Relaxed surfaces of W4Se11In3 (P3)

Miller indices refer to the conventional cell with roughly a = 6.7 Å, c = 21.1 Å. A slab's termination, or an adsorbate's site, needn't be the most stable one. Unless it was free, the lattice is the bulk crystal's, which may come from another functional.

A (0001) slab (6 In, 22 Se and 8 W atoms), relaxed in r2SCAN+rVV10 with the first 12 atoms held:
36
Lattice="6.6491 0 0 -3.3245 5.7583 0 0 0 33.5244" pbc="T T F"
Se -1.104 1.932 14.152
Se 2.203 3.836 14.152
Se -1.099 5.748 14.152
In 0 0 15.54
In 3.325 1.919 15.548
In 0 3.839 15.573
Se 1.101 1.914 17.416
Se -2.217 3.848 17.416
Se 1.116 5.755 17.416
In 2.229 0.018 19.296
In 5.519 1.922 19.296
In 2.225 3.819 19.296
Se 1.66 0.963 7.361
Se 4.985 0.956 7.361
Se 0 3.839 7.361
Se 3.328 3.839 7.361
W -0.005 1.921 9.017
W 3.325 1.919 9.016
W -1.659 4.802 9.017
W 1.663 4.794 9.017
Se 1.658 0.967 10.671
Se 4.983 0.952 10.671
Se 0 3.839 10.679
Se 3.333 3.839 10.671
Se 0.009 1.919 22.875
Se 3.325 1.919 22.868
Se -1.667 4.791 22.875
Se 1.658 4.807 22.875
W 1.666 0.955 24.531
W 4.989 0.965 24.531
W 0 3.839 24.531
W 3.319 3.838 24.531
Se 0.005 1.919 26.187
Se 3.325 1.919 26.187
Se -1.665 4.795 26.187
Se 1.66 4.803 26.187

A (0001) slab (6 In, 22 Se and 8 W atoms), relaxed in r2SCAN+rVV10 with the first 15 atoms held:
36
Lattice="6.6491 0 0 -3.3245 5.7583 0 0 0 33.2202" pbc="T T F"
Se 1.66 0.963 13.924
Se 4.985 0.956 13.924
Se 0 3.839 13.924
Se 3.329 3.839 13.924
W -0.005 1.921 15.58
W 3.325 1.919 15.579
W -1.659 4.802 15.58
W 1.663 4.794 15.58
Se 1.657 0.968 17.235
Se 4.983 0.952 17.235
Se 0 3.839 17.244
Se 3.334 3.839 17.235
Se -1.104 1.932 20.707
Se 2.203 3.836 20.707
Se -1.099 5.748 20.707
Se 0 1.919 7.373
Se 3.325 1.919 7.373
Se -1.662 4.799 7.373
Se 1.662 4.798 7.373
W 1.662 0.96 9.029
W 4.987 0.96 9.029
W 0 3.839 9.029
W 3.325 3.839 9.029
Se 0 1.92 10.685
Se 3.325 1.919 10.685
Se -1.662 4.799 10.685
Se 1.662 4.798 10.685
In 0 0 22.09
In 3.325 1.919 22.099
In 0 3.839 22.122
Se 4.437 0.003 23.979
Se 1.108 1.914 23.979
Se 4.428 3.841 23.979
In 2.222 0.003 25.846
In 5.536 1.923 25.846
In 2.216 3.832 25.846
